Relaxed structures from a DFT study of the reaction B2H6(g) → BH3* + BH3(g) (dissociative adsorption) at the two atoms of one dimer (bare Ge and bare Ge) on otherwise H-covered Si0.75Ge0.25(001)-2×1, strained to the lattice of Si (−1.0%)

They can include metastable forms and reference structures, such as a clean host or a free molecule. Learned potentials proposed many of the starting structures, and made any amorphous part.

A slab (BGe29H49Si83), relaxed in r2SCAN+rVV10 with the first 64 atoms held:
162
Lattice="15.3748 0 0 0 15.3748 0 0 0 25" pbc="T T F"
H 1.922 0.796 6.033
H 5.766 0.796 6.033
H 9.609 0.796 6.033
H 13.453 0.758 6
H 1.922 3.047 6.033
H 5.766 3.047 6.033
H 9.609 3.047 6.033
H 13.453 3.085 6
H 1.922 4.64 6.033
H 5.766 4.64 6.033
H 9.609 4.602 6
H 13.453 4.602 6
H 1.922 6.891 6.033
H 5.766 6.891 6.033
H 9.609 6.929 6
H 13.453 6.929 6
H 1.922 8.446 6
H 5.766 8.483 6.033
H 9.609 8.483 6.033
H 13.453 8.483 6.033
H 5.766 10.735 6.033
H 9.609 10.735 6.033
H 13.453 10.735 6.033
H 1.922 10.773 6
H 1.922 12.327 6.033
H 5.766 12.327 6.033
H 9.609 12.327 6.033
H 13.453 12.327 6.033
H 1.922 14.579 6.033
H 5.766 14.579 6.033
H 9.609 14.579 6.033
H 13.453 14.579 6.033
Si 1.922 1.922 7.009
Si 5.766 1.922 7.009
Si 9.609 1.922 7.009
Ge 13.453 1.922 7.009
Si 1.922 5.766 7.009
Si 5.766 5.766 7.009
Ge 9.609 5.766 7.009
Ge 13.453 5.766 7.009
Ge 1.922 9.609 7.009
Si 5.766 9.609 7.009
Si 9.609 9.609 7.009
Si 13.453 9.609 7.009
Si 1.922 13.453 7.009
Si 5.766 13.453 7.009
Si 9.609 13.453 7.009
Si 13.453 13.453 7.009
Si 0 1.922 8.391
Ge 3.844 1.922 8.391
Si 7.687 1.922 8.391
Si 11.531 1.922 8.391
Ge 0 5.766 8.391
Si 3.844 5.766 8.391
Si 7.687 5.766 8.391
Si 11.531 5.766 8.391
Si 0 9.609 8.391
Si 3.844 9.609 8.391
Si 7.687 9.609 8.391
Si 11.531 9.609 8.391
Ge 0 13.453 8.391
Ge 3.844 13.453 8.391
Si 7.687 13.453 8.391
Si 11.531 13.453 8.391
Si 11.578 3.844 9.739
Si 7.634 3.851 9.746
Si 7.68 11.528 9.744
Si 11.546 11.53 9.741
Si 7.654 0 9.759
Ge 11.563 -0.001 9.793
Si 15.346 0.025 9.78
Si 15.352 3.816 9.772
Si 3.859 3.867 9.768
Si 0.008 7.713 9.763
Si 3.865 7.69 9.752
Ge 7.644 7.685 9.796
Ge 11.541 7.688 9.781
Si 0.002 11.507 9.761
Si 3.857 11.508 9.762
Ge 3.871 15.371 9.841
Si 1.882 0.006 11.107
Si 9.575 -0.001 11.079
Si 1.917 3.843 11.063
Ge 9.612 3.851 11.071
Si 1.934 7.691 11.064
Si 9.602 7.695 11.127
Si 1.929 11.522 11.067
Si 9.615 11.533 11.05
Si 13.483 0.007 11.243
Si 5.751 3.848 11.182
Si 13.453 3.796 11.186
Si 5.718 7.687 11.22
Ge 13.493 7.714 11.239
Ge 5.77 11.549 11.214
Ge 13.462 11.544 11.207
Si 5.804 15.353 11.244
Si 1.909 1.936 12.401
Si 9.601 1.902 12.413
Si 1.908 5.764 12.384
Si 1.926 9.605 12.397
Si 9.588 9.625 12.416
Si 1.921 13.443 12.396
Si 9.589 13.447 12.377
Si 9.589 5.794 12.457
Ge 5.734 1.931 12.636
Si 13.421 1.918 12.631
Ge 13.485 5.714 12.643
Ge 5.726 5.755 12.645
Si 13.493 13.475 12.637
Ge 5.765 9.588 12.686
Si 13.483 9.636 12.668
Si 5.78 13.47 12.666
Ge 0.071 1.936 13.928
Si 11.413 1.91 13.891
Si 3.692 1.952 13.905
Si 11.458 5.688 13.919
Si 0.139 5.759 13.918
Si 3.683 5.764 13.909
Si 0.122 9.616 13.903
Si 3.704 9.577 13.925
Si 11.463 9.675 13.884
Si 0.118 13.439 13.901
Si 7.807 13.438 13.897
Si 3.74 13.455 13.878
Ge 11.442 13.457 13.893
Ge 7.788 1.901 13.957
Ge 7.77 5.828 14.001
Si 7.815 9.6 13.951
Ge 10.584 7.688 14.828
Si 10.814 0.014 15.146
Si 3.121 3.855 15.148
Si 0.695 7.692 15.128
Si 0.693 11.53 15.139
Si 8.38 11.535 15.139
Si 0.687 15.345 15.144
Ge 3.127 0.001 15.156
Si 10.841 3.803 15.164
Si 0.724 3.87 15.176
Si 3.098 7.672 15.15
Ge 3.136 11.531 15.165
Si 10.782 11.531 15.152
Si 8.415 15.32 15.159
Ge 8.408 3.848 15.259
Ge 8.174 7.76 15.468
H 11.379 0.011 16.527
H 11.469 3.806 16.516
H 3.694 3.854 16.525
H 0.127 7.691 16.508
H 3.626 7.659 16.542
H 0.131 11.527 16.521
H 11.353 11.517 16.529
H 7.849 11.566 16.531
H 0.139 15.331 16.531
H 0.17 3.887 16.561
H 3.7 11.552 16.591
H 7.878 15.293 16.551
H 3.697 15.369 16.581
H 7.893 3.811 16.701
H 6.262 7.869 17.158
B 7.444 7.796 17.425
H 7.796 6.745 17.901
H 7.92 8.797 17.901

A slab (BGe29H49Si83), relaxed in r2SCAN+rVV10 with the first 64 atoms held:
162
Lattice="15.3748 0 0 0 15.3748 0 0 0 25" pbc="T T F"
H 1.922 0.796 6.033
H 5.766 0.796 6.033
H 9.609 0.796 6.033
H 13.453 0.758 6
H 1.922 3.047 6.033
H 5.766 3.047 6.033
H 9.609 3.047 6.033
H 13.453 3.085 6
H 1.922 4.64 6.033
H 5.766 4.64 6.033
H 9.609 4.602 6
H 13.453 4.602 6
H 1.922 6.891 6.033
H 5.766 6.891 6.033
H 9.609 6.929 6
H 13.453 6.929 6
H 1.922 8.446 6
H 5.766 8.483 6.033
H 9.609 8.483 6.033
H 13.453 8.483 6.033
H 5.766 10.735 6.033
H 9.609 10.735 6.033
H 13.453 10.735 6.033
H 1.922 10.773 6
H 1.922 12.327 6.033
H 5.766 12.327 6.033
H 9.609 12.327 6.033
H 13.453 12.327 6.033
H 1.922 14.579 6.033
H 5.766 14.579 6.033
H 9.609 14.579 6.033
H 13.453 14.579 6.033
Si 1.922 1.922 7.009
Si 5.766 1.922 7.009
Si 9.609 1.922 7.009
Ge 13.453 1.922 7.009
Si 1.922 5.766 7.009
Si 5.766 5.766 7.009
Ge 9.609 5.766 7.009
Ge 13.453 5.766 7.009
Ge 1.922 9.609 7.009
Si 5.766 9.609 7.009
Si 9.609 9.609 7.009
Si 13.453 9.609 7.009
Si 1.922 13.453 7.009
Si 5.766 13.453 7.009
Si 9.609 13.453 7.009
Si 13.453 13.453 7.009
Si 0 1.922 8.391
Ge 3.844 1.922 8.391
Si 7.687 1.922 8.391
Si 11.531 1.922 8.391
Ge 0 5.766 8.391
Si 3.844 5.766 8.391
Si 7.687 5.766 8.391
Si 11.531 5.766 8.391
Si 0 9.609 8.391
Si 3.844 9.609 8.391
Si 7.687 9.609 8.391
Si 11.531 9.609 8.391
Ge 0 13.453 8.391
Ge 3.844 13.453 8.391
Si 7.687 13.453 8.391
Si 11.531 13.453 8.391
Si 7.633 3.847 9.74
Si 11.575 3.847 9.745
Si 7.682 11.529 9.74
Si 11.548 11.529 9.744
Si 7.659 0 9.76
Si 15.35 0.025 9.777
Si 15.344 3.817 9.774
Si 3.851 3.866 9.766
Si 0.004 7.713 9.764
Si 3.861 7.689 9.751
Ge 7.657 7.685 9.794
Ge 11.555 7.688 9.783
Si 3.849 11.509 9.759
Si 15.371 11.506 9.763
Ge 3.875 15.371 9.844
Ge 11.568 15.373 9.793
Si 1.885 0.006 11.107
Si 9.581 -0.001 11.079
Si 1.911 3.843 11.063
Ge 9.596 3.853 11.074
Si 1.931 7.691 11.064
Si 9.613 7.696 11.127
Si 1.924 11.522 11.067
Si 9.611 11.533 11.05
Si 13.49 0.007 11.239
Si 5.749 3.834 11.17
Si 13.451 3.808 11.197
Si 5.727 7.689 11.203
Ge 13.462 11.532 11.218
Ge 5.769 11.563 11.2
Si 5.812 15.353 11.248
Ge 13.502 7.711 11.256
Si 1.909 1.937 12.401
Si 9.612 1.901 12.413
Si 1.9 5.764 12.385
Si 1.918 9.606 12.398
Si 9.664 9.625 12.415
Si 1.922 13.443 12.395
Si 9.6 13.448 12.377
Si 9.661 5.795 12.458
Ge 5.738 1.932 12.643
Si 13.427 1.918 12.624
Ge 5.703 5.752 12.614
Si 13.498 13.476 12.631
Ge 13.467 5.715 12.672
Ge 5.745 9.595 12.656
Si 13.467 9.633 12.694
Si 5.786 13.469 12.672
Ge 0.073 1.938 13.93
Si 11.426 1.917 13.888
Si 3.693 1.95 13.905
Si 0.137 5.767 13.926
Si 3.68 5.758 13.903
Si 0.12 9.608 13.912
Si 3.701 9.584 13.917
Si 11.458 9.59 13.935
Si 7.803 9.684 13.893
Si 0.12 13.437 13.901
Si 7.82 13.436 13.901
Si 3.742 13.457 13.877
Ge 11.454 13.454 13.89
Ge 7.8 1.889 13.959
Ge 7.75 5.719 13.961
Si 11.447 5.786 13.964
Ge 8.7 7.727 14.856
Si 10.835 0.016 15.14
Si 3.12 3.853 15.148
Si 0.71 7.692 15.145
Si 3.113 7.673 15.135
Si 0.69 11.527 15.141
Si 10.859 11.509 15.146
Si 8.457 11.55 15.145
Si 0.687 15.345 15.143
Ge 3.127 0.001 15.157
Si 10.927 3.835 15.152
Si 0.722 3.873 15.179
Ge 3.133 11.535 15.162
Si 8.436 15.314 15.166
Ge 8.497 3.808 15.267
Ge 11.134 7.698 15.413
H 11.397 0.012 16.522
H 11.504 3.783 16.525
H 3.703 3.858 16.521
H 0.183 7.691 16.537
H 3.674 7.662 16.517
H 0.139 11.531 16.526
H 7.882 11.531 16.521
H 11.387 11.552 16.538
H 0.143 15.331 16.532
H 0.178 3.883 16.567
H 3.707 11.55 16.585
H 7.896 15.289 16.557
H 3.702 15.369 16.58
H 7.92 3.846 16.687
H 13.084 7.752 17.059
B 11.906 7.743 17.356
H 11.495 8.774 17.827
H 11.519 6.719 17.862

A slab (BGe29H49Si83), relaxed in r2SCAN+rVV10 with the first 64 atoms held:
162
Lattice="15.3748 0 0 0 15.3748 0 0 0 25" pbc="T T F"
H 1.922 0.796 6.033
H 5.766 0.796 6.033
H 9.609 0.796 6.033
H 13.453 0.758 6
H 1.922 3.047 6.033
H 5.766 3.047 6.033
H 9.609 3.047 6.033
H 13.453 3.085 6
H 1.922 4.64 6.033
H 5.766 4.64 6.033
H 9.609 4.602 6
H 13.453 4.602 6
H 1.922 6.891 6.033
H 5.766 6.891 6.033
H 9.609 6.929 6
H 13.453 6.929 6
H 1.922 8.446 6
H 5.766 8.483 6.033
H 9.609 8.483 6.033
H 13.453 8.483 6.033
H 5.766 10.735 6.033
H 9.609 10.735 6.033
H 13.453 10.735 6.033
H 1.922 10.773 6
H 1.922 12.327 6.033
H 5.766 12.327 6.033
H 9.609 12.327 6.033
H 13.453 12.327 6.033
H 1.922 14.579 6.033
H 5.766 14.579 6.033
H 9.609 14.579 6.033
H 13.453 14.579 6.033
Si 1.922 1.922 7.009
Si 5.766 1.922 7.009
Si 9.609 1.922 7.009
Ge 13.453 1.922 7.009
Si 1.922 5.766 7.009
Si 5.766 5.766 7.009
Ge 9.609 5.766 7.009
Ge 13.453 5.766 7.009
Ge 1.922 9.609 7.009
Si 5.766 9.609 7.009
Si 9.609 9.609 7.009
Si 13.453 9.609 7.009
Si 1.922 13.453 7.009
Si 5.766 13.453 7.009
Si 9.609 13.453 7.009
Si 13.453 13.453 7.009
Si 0 1.922 8.391
Ge 3.844 1.922 8.391
Si 7.687 1.922 8.391
Si 11.531 1.922 8.391
Ge 0 5.766 8.391
Si 3.844 5.766 8.391
Si 7.687 5.766 8.391
Si 11.531 5.766 8.391
Si 0 9.609 8.391
Si 3.844 9.609 8.391
Si 7.687 9.609 8.391
Si 11.531 9.609 8.391
Ge 0 13.453 8.391
Ge 3.844 13.453 8.391
Si 7.687 13.453 8.391
Si 11.531 13.453 8.391
Si 7.628 3.844 9.735
Si 11.58 3.841 9.734
Si 7.676 11.532 9.735
Si 11.55 11.533 9.736
Si 7.657 0 9.759
Ge 11.562 -0.001 9.794
Si 15.347 0.025 9.779
Si 15.348 3.818 9.774
Si 3.858 3.868 9.77
Si 0.003 7.713 9.769
Si 3.87 7.69 9.756
Ge 7.657 7.686 9.802
Ge 11.537 7.689 9.786
Si 0 11.506 9.763
Si 3.857 11.508 9.763
Ge 3.872 15.371 9.841
Ge 9.603 3.838 11.041
Si 9.611 11.54 11.025
Si 1.883 0.007 11.107
Si 1.915 3.845 11.063
Si 1.934 7.691 11.064
Si 1.929 11.521 11.067
Si 9.576 15.373 11.083
Si 13.483 0.009 11.241
Si 5.754 3.849 11.181
Si 13.449 3.804 11.192
Si 5.73 7.688 11.224
Si 9.607 7.694 11.151
Ge 5.775 11.548 11.213
Ge 13.46 11.538 11.212
Si 5.807 15.353 11.243
Ge 13.486 7.714 11.252
Si 1.908 1.938 12.401
Si 9.603 1.907 12.406
Si 9.613 5.749 12.43
Si 1.906 5.765 12.386
Si 1.927 9.605 12.398
Si 9.615 9.66 12.401
Si 1.921 13.443 12.395
Si 9.591 13.441 12.37
Ge 5.736 1.933 12.634
Si 13.421 1.921 12.628
Ge 5.738 5.755 12.65
Si 13.495 13.476 12.634
Ge 13.469 5.716 12.667
Ge 5.783 9.59 12.691
Si 13.471 9.638 12.689
Si 5.783 13.469 12.664
Ge 0.071 1.938 13.928
Si 11.414 1.913 13.887
Si 3.694 1.952 13.903
Si 11.418 5.67 13.92
Si 0.138 5.763 13.924
Si 3.688 5.762 13.905
Si 0.123 9.615 13.907
Si 3.712 9.581 13.919
Si 7.85 9.638 13.942
Si 11.435 9.71 13.893
Si 0.118 13.44 13.9
Si 7.811 13.437 13.895
Si 3.742 13.457 13.875
Ge 11.444 13.463 13.887
Ge 7.792 1.895 13.953
Ge 7.806 5.77 13.978
Ge 10.708 7.7 14.914
Si 10.817 0.017 15.137
Si 3.123 3.855 15.146
Si 0.705 7.694 15.135
Si 3.108 7.674 15.141
Si 0.695 11.531 15.139
Si 0.688 15.346 15.143
Ge 3.128 0.002 15.155
Si 10.859 3.79 15.187
Si 0.726 3.871 15.177
Ge 3.137 11.534 15.161
Si 8.403 11.555 15.158
Si 10.802 11.558 15.177
Si 8.42 15.317 15.154
Ge 8.429 3.819 15.277
Ge 8.236 7.744 15.334
H 11.383 0.013 16.518
H 11.483 3.777 16.541
H 3.698 3.854 16.523
H 0.15 7.694 16.52
H 3.655 7.663 16.529
H 0.139 11.53 16.524
H 7.85 11.577 16.544
H 0.142 15.331 16.531
H 7.882 15.292 16.545
H 0.178 3.885 16.565
H 10.953 7.721 16.585
H 3.702 11.556 16.588
H 11.374 11.562 16.555
H 3.699 15.37 16.579
H 7.885 3.802 16.711
B 9.604 7.735 16.953
H 9.574 6.692 17.537
H 9.595 8.788 17.519

A slab (BGe29H49Si83), relaxed in r2SCAN+rVV10 with the first 64 atoms held:
162
Lattice="15.3748 0 0 0 15.3748 0 0 0 25" pbc="T T F"
H 1.922 0.796 6.033
H 5.766 0.796 6.033
H 9.609 0.796 6.033
H 13.453 0.758 6
H 1.922 3.047 6.033
H 5.766 3.047 6.033
H 9.609 3.047 6.033
H 13.453 3.085 6
H 1.922 4.64 6.033
H 5.766 4.64 6.033
H 9.609 4.602 6
H 13.453 4.602 6
H 1.922 6.891 6.033
H 5.766 6.891 6.033
H 9.609 6.929 6
H 13.453 6.929 6
H 1.922 8.446 6
H 5.766 8.483 6.033
H 9.609 8.483 6.033
H 13.453 8.483 6.033
H 5.766 10.735 6.033
H 9.609 10.735 6.033
H 13.453 10.735 6.033
H 1.922 10.773 6
H 1.922 12.327 6.033
H 5.766 12.327 6.033
H 9.609 12.327 6.033
H 13.453 12.327 6.033
H 1.922 14.579 6.033
H 5.766 14.579 6.033
H 9.609 14.579 6.033
H 13.453 14.579 6.033
Si 1.922 1.922 7.009
Si 5.766 1.922 7.009
Si 9.609 1.922 7.009
Ge 13.453 1.922 7.009
Si 1.922 5.766 7.009
Si 5.766 5.766 7.009
Ge 9.609 5.766 7.009
Ge 13.453 5.766 7.009
Ge 1.922 9.609 7.009
Si 5.766 9.609 7.009
Si 9.609 9.609 7.009
Si 13.453 9.609 7.009
Si 1.922 13.453 7.009
Si 5.766 13.453 7.009
Si 9.609 13.453 7.009
Si 13.453 13.453 7.009
Si 0 1.922 8.391
Ge 3.844 1.922 8.391
Si 7.687 1.922 8.391
Si 11.531 1.922 8.391
Ge 0 5.766 8.391
Si 3.844 5.766 8.391
Si 7.687 5.766 8.391
Si 11.531 5.766 8.391
Si 0 9.609 8.391
Si 3.844 9.609 8.391
Si 7.687 9.609 8.391
Si 11.531 9.609 8.391
Ge 0 13.453 8.391
Ge 3.844 13.453 8.391
Si 7.687 13.453 8.391
Si 11.531 13.453 8.391
Si 7.631 3.845 9.736
Si 11.582 3.841 9.733
Si 7.678 11.532 9.736
Si 11.552 11.533 9.735
Si 7.659 0 9.76
Ge 11.564 -0.001 9.793
Si 15.348 0.025 9.777
Si 15.345 3.818 9.775
Si 3.855 3.867 9.768
Si -0.001 7.713 9.768
Si 3.866 7.69 9.757
Ge 7.661 7.685 9.8
Ge 11.541 7.689 9.789
Si 3.852 11.508 9.761
Si 15.37 11.505 9.764
Ge 3.874 15.371 9.843
Ge 9.607 3.839 11.042
Si 9.615 11.54 11.025
Si 1.884 0.007 11.107
Si 1.913 3.845 11.063
Si 1.931 7.691 11.063
Si 1.925 11.522 11.067
Si 9.578 15.372 11.084
Si 13.486 0.008 11.238
Si 5.753 3.843 11.175
Si 13.447 3.81 11.197
Si 5.733 7.689 11.216
Si 9.607 7.694 11.151
Ge 13.457 11.532 11.217
Ge 5.772 11.556 11.207
Si 5.81 15.353 11.247
Ge 13.49 7.713 11.258
Si 1.909 1.938 12.401
Si 9.609 1.907 12.406
Si 9.639 5.75 12.432
Si 1.9 5.765 12.386
Si 1.919 9.605 12.398
Si 9.641 9.66 12.4
Si 1.921 13.444 12.395
Si 9.597 13.441 12.371
Ge 5.737 1.933 12.64
Si 13.424 1.92 12.623
Ge 5.716 5.754 12.637
Si 13.496 13.476 12.629
Ge 13.451 5.716 12.677
Ge 5.761 9.594 12.679
Si 13.452 9.635 12.699
Si 5.785 13.469 12.67
Ge 0.071 1.938 13.927
Si 11.421 1.916 13.886
Si 3.693 1.952 13.905
Ge 7.795 5.687 13.948
Si 0.129 5.763 13.92
Si 3.679 5.762 13.909
Si 0.113 9.613 13.905
Si 3.702 9.582 13.922
Si 11.426 9.631 13.926
Si 7.837 9.714 13.904
Si 0.117 13.439 13.899
Si 7.818 13.44 13.897
Si 3.742 13.457 13.876
Ge 11.45 13.457 13.887
Ge 7.799 1.892 13.955
Si 11.41 5.745 13.95
Ge 8.59 7.731 14.941
Si 10.829 0.016 15.135
Si 3.118 3.853 15.148
Si 0.698 7.693 15.133
Si 3.101 7.674 15.142
Si 0.689 11.529 15.137
Si 0.687 15.346 15.142
Ge 3.126 0.002 15.156
Si 10.903 3.813 15.169
Si 0.721 3.873 15.175
Ge 3.131 11.536 15.163
Si 10.839 11.533 15.163
Si 8.44 11.574 15.173
Si 8.431 15.317 15.156
Ge 8.475 3.795 15.294
Ge 11.066 7.698 15.285
H 11.391 0.012 16.517
H 11.506 3.776 16.533
H 3.695 3.855 16.525
H 0.146 7.693 16.52
H 3.652 7.663 16.53
H 0.136 11.531 16.523
H 7.867 11.571 16.55
H 11.391 11.563 16.549
H 0.141 15.331 16.531
H 7.891 15.291 16.547
H 0.174 3.884 16.563
H 8.391 7.761 16.618
H 3.699 11.554 16.589
H 3.698 15.37 16.581
H 7.904 3.811 16.717
B 9.746 7.743 16.949
H 9.765 6.702 17.539
H 9.799 8.799 17.509

A slab (Ge29H46Si83), relaxed in r2SCAN+rVV10 with the first 64 atoms held:
158
Lattice="15.3748 0 0 0 15.3748 0 0 0 27.5" pbc="T T F"
H 1.922 0.796 6.033
H 5.766 0.796 6.033
H 9.609 0.796 6.033
H 13.453 0.758 6
H 1.922 3.047 6.033
H 5.766 3.047 6.033
H 9.609 3.047 6.033
H 13.453 3.085 6
H 1.922 4.64 6.033
H 5.766 4.64 6.033
H 9.609 4.602 6
H 13.453 4.602 6
H 1.922 6.891 6.033
H 5.766 6.891 6.033
H 9.609 6.929 6
H 13.453 6.929 6
H 1.922 8.446 6
H 5.766 8.483 6.033
H 9.609 8.483 6.033
H 13.453 8.483 6.033
H 5.766 10.735 6.033
H 9.609 10.735 6.033
H 13.453 10.735 6.033
H 1.922 10.773 6
H 1.922 12.327 6.033
H 5.766 12.327 6.033
H 9.609 12.327 6.033
H 13.453 12.327 6.033
H 1.922 14.579 6.033
H 5.766 14.579 6.033
H 9.609 14.579 6.033
H 13.453 14.579 6.033
Si 1.922 1.922 7.009
Si 5.766 1.922 7.009
Si 9.609 1.922 7.009
Ge 13.453 1.922 7.009
Si 1.922 5.766 7.009
Si 5.766 5.766 7.009
Ge 9.609 5.766 7.009
Ge 13.453 5.766 7.009
Ge 1.922 9.609 7.009
Si 5.766 9.609 7.009
Si 9.609 9.609 7.009
Si 13.453 9.609 7.009
Si 1.922 13.453 7.009
Si 5.766 13.453 7.009
Si 9.609 13.453 7.009
Si 13.453 13.453 7.009
Si 0 1.922 8.391
Ge 3.844 1.922 8.391
Si 7.687 1.922 8.391
Si 11.531 1.922 8.391
Ge 0 5.766 8.391
Si 3.844 5.766 8.391
Si 7.687 5.766 8.391
Si 11.531 5.766 8.391
Si 0 9.609 8.391
Si 3.844 9.609 8.391
Si 7.687 9.609 8.391
Si 11.531 9.609 8.391
Ge 0 13.453 8.391
Ge 3.844 13.453 8.391
Si 7.687 13.453 8.391
Si 11.531 13.453 8.391
Si 7.633 3.848 9.742
Si 11.578 3.843 9.737
Si 7.68 11.53 9.741
Si 11.547 11.531 9.74
Si 7.655 0 9.758
Ge 11.562 -0.001 9.793
Si 15.346 0.025 9.779
Si 15.348 3.818 9.775
Si 3.861 3.869 9.771
Si 0.006 7.713 9.764
Si 3.867 7.69 9.753
Ge 7.647 7.685 9.797
Ge 11.539 7.688 9.781
Si 0 11.506 9.763
Si 3.86 11.507 9.765
Ge 3.871 15.371 9.841
Si 9.615 11.534 11.043
Si 1.882 0.006 11.106
Si 1.916 3.844 11.062
Ge 9.609 3.847 11.061
Si 1.934 7.691 11.062
Si 9.603 7.695 11.131
Si 1.93 11.522 11.066
Si 9.575 15.373 11.08
Si 13.482 0.009 11.241
Si 13.448 3.803 11.193
Si 5.756 3.852 11.185
Si 5.721 7.687 11.222
Ge 13.49 7.714 11.24
Ge 5.777 11.543 11.219
Ge 13.46 11.539 11.212
Si 5.805 15.352 11.242
Si 1.908 1.937 12.4
Si 9.601 1.903 12.41
Si 1.905 5.765 12.384
Si 9.59 5.78 12.445
Si 1.925 9.605 12.395
Si 9.591 9.634 12.411
Si 1.921 13.443 12.394
Si 9.59 13.445 12.373
Ge 5.735 1.931 12.633
Si 13.419 1.92 12.63
Si 13.492 13.476 12.635
Ge 13.47 5.723 12.656
Ge 5.74 5.761 12.653
Ge 5.787 9.581 12.697
Si 13.472 9.631 12.678
Si 5.782 13.469 12.664
Ge 0.07 1.937 13.927
Si 11.412 1.914 13.889
Si 3.693 1.952 13.902
Si 11.432 5.705 13.928
Si 0.135 5.762 13.919
Si 3.686 5.763 13.901
Si 0.12 9.614 13.902
Si 3.711 9.578 13.916
Si 11.446 9.671 13.893
Si 0.117 13.44 13.899
Si 7.808 13.434 13.895
Si 3.741 13.456 13.875
Ge 11.442 13.461 13.89
Ge 7.788 1.899 13.955
Ge 7.793 5.857 14.01
Si 7.842 9.563 13.972
Ge 10.492 7.699 14.824
Si 10.815 0.017 15.142
Si 3.121 3.857 15.143
Si 0.699 7.693 15.13
Si 3.102 7.673 15.138
Si 0.693 11.53 15.135
Si 8.386 11.526 15.128
Si 10.787 11.536 15.149
Si 0.687 15.346 15.142
Ge 3.127 0.002 15.154
Si 10.842 3.807 15.161
Si 0.723 3.871 15.173
Ge 8.409 3.852 15.246
Ge 3.136 11.531 15.158
Si 8.416 15.317 15.156
Ge 8.146 7.757 15.602
H 11.378 0.013 16.524
H 11.462 3.801 16.518
H 3.694 3.856 16.521
H 0.137 7.693 16.513
H 3.647 7.662 16.527
H 0.136 11.527 16.52
H 11.353 11.53 16.529
H 7.859 11.561 16.525
H 0.14 15.331 16.531
H 7.88 15.291 16.549
H 0.174 3.887 16.561
H 3.699 11.552 16.585
H 3.697 15.37 16.579
H 7.897 3.816 16.694
